Relaxed surfaces of La3AlC3 (P21/c)

Miller indices refer to the conventional cell with roughly a = 3.7 Å, b = 12.1 Å, c = 11.7 Å, beta = 96.7°. A slab's termination, or an adsorbate's site, needn't be the most stable one. Unless it was free, the lattice is the bulk crystal's, which may come from another functional.

A (001) slab (4 Al, 12 C and 12 La atoms), relaxed in r2SCAN:
28
Lattice="3.7394 0 0 0 12.1266 0 0 0 26.541" pbc="T T F"
La 1.693 8.493 7.972
C 3.514 10.369 8.191
La 1.645 11.977 8.566
La 3.516 4.699 9.375
C 3.509 7.552 9.64
C 3.473 1.923 9.94
Al 3.522 9.642 10.107
Al 1.601 2.489 10.694
C 1.638 10.277 10.908
C 1.629 4.557 10.98
La 1.773 7.24 11.377
La 3.469 0.229 11.752
C 1.608 1.776 12.719
La 3.426 3.657 12.907
La 0.999 9.72 13.634
C 2.817 7.839 13.822
La 0.956 6.292 14.79
La 2.652 1.177 15.164
C 2.786 4.214 15.633
C 2.795 10.62 15.561
Al 2.824 8.552 15.847
Al 0.903 3.579 16.434
C 0.951 7.986 16.601
C 0.916 1.489 16.901
La 0.908 10.762 17.166
La 2.78 5.914 17.975
C 0.911 4.305 18.35
La 2.732 2.429 18.569

A (010) slab (4 Al, 12 C and 12 La atoms), relaxed in r2SCAN:
28
Lattice="3.7394 0 0 -1.3708 11.6222 0 0 0 27.1156" pbc="T T F"
La 2.857 1.144 7.84
La 1.843 4.961 8.867
C 0.994 2.131 9.077
C 0.101 6.574 9.066
La 1.928 8.445 9.667
C 1.471 11.153 9.652
Al 0.964 0.232 10.089
Al 0.064 6.217 11.046
La 2.773 2.448 11.153
C 1.953 5.308 11.602
C 0.106 8.209 11.803
C 0.992 0.839 12.102
La 1.337 10.575 12.383
La 1.965 7.312 13.25
La 0.403 4.31 13.865
La 1.032 1.047 14.733
C 1.376 10.783 15.014
C 2.263 3.414 15.313
C 0.415 6.314 15.514
La -0.405 9.174 15.963
Al 2.305 5.405 16.069
Al 1.405 11.39 17.026
La 0.44 3.177 17.448
C 0.898 0.469 17.464
C 2.268 5.048 18.049
C 1.374 9.491 18.039
La 0.525 6.661 18.249
La -0.489 10.478 19.276
